Crystal record: Au2TeBr6 (R-3)

Au2TeBr6 was built from Cu2TeBr6 (R-3; itself a constructed crystal) by replacing Cu by Au.

We optimised the atoms and lattice with plane-wave rev-vdW-DF2 in VASP, keeping the symmetry. For comparison we relaxed it with the hybrid HSE06+D3(BJ) (VASP) and the machine-learned potential MACE-MPA-0+D3(BJ).

Computing times, on virtual CPUs of a shared Intel Xeon server
Method | k-points | One run
rev-vdW-DF2 (VASP) | 4×4×4 | not given
r2SCAN+D3(BJ) (GPAW) | 4×4×4 | 9.1 min on 6 CPUs
TM (VASP) | 4×4×4 | not given
RS-DDH (VASP) | 3×3×3 | not given
HSE06+D3(BJ) (VASP) | 3×3×3 | not given
MACE-MPA-0+D3(BJ) | n/a | under 1 s on 1 CPU
One run is the wall time to compute the 9-atom cell from scratch, at fixed geometry with those k-points, plus any analysis of its bands, orbitals and charges, which differs between methods. One run of RS-DDH (VASP) leaves out the run for its permittivity. Semilocal runs correct the energies, forces and stresses of HSE06+D3(BJ) (VASP) for a coarse k-mesh, and a single run's time leaves them out.

Spin-orbit coupling is left out of the properties listed below, though the crystal holds Te. The formation energy's elemental references include the Br2 molecule. HSE06+D3(BJ) (VASP): In tests on layered crystals, this functional made a layer's own lattice about 1% too small, and put the layers about 3% too close. The HSE06+D3(BJ) k-mesh is coarse, which can put its gap about 0.05 eV off.

data_Au2TeBr6
_symmetry_space_group_name_H-M 'R-3'
_symmetry_Int_Tables_number 148
_cell_length_a 6.978
_cell_length_b 6.978
_cell_length_c 18.823
_cell_angle_alpha 90
_cell_angle_beta 90
_cell_angle_gamma 120
loop_
_atom_site_label
_atom_site_fract_x
_atom_site_fract_y
_atom_site_fract_z
Au1 0 0 0.2529
Br1 0.0393 0.3423 0.0848
Te1 0 0 0

Property | Method and value
Band gap (eV) | rev-vdW-DF2 gives 1.23, HSE06+D3(BJ) gives 2.21
Formation energy (eV/atom) | rev-vdW-DF2 gives −0.363, HSE06+D3(BJ) gives −0.338, MACE-MPA-0+D3(BJ) gives −0.398
Volume per atom (Å³) | rev-vdW-DF2 gives 29.39, HSE06+D3(BJ) gives 28.17, MACE-MPA-0+D3(BJ) gives 30.40
Bulk modulus (GPa) | rev-vdW-DF2 gives 19, MACE-MPA-0+D3(BJ) gives 15

In rev-vdW-DF2 the gap is nearly direct; the valence edge is mainly Br p and Au d; the conduction edge is mainly Te p and Br p.

At 0 K, rev-vdW-DF2 finds no imaginary vibration at the zone centre, though MACE-MPA-0+D3(BJ) finds a vibration that is very soft or unstable.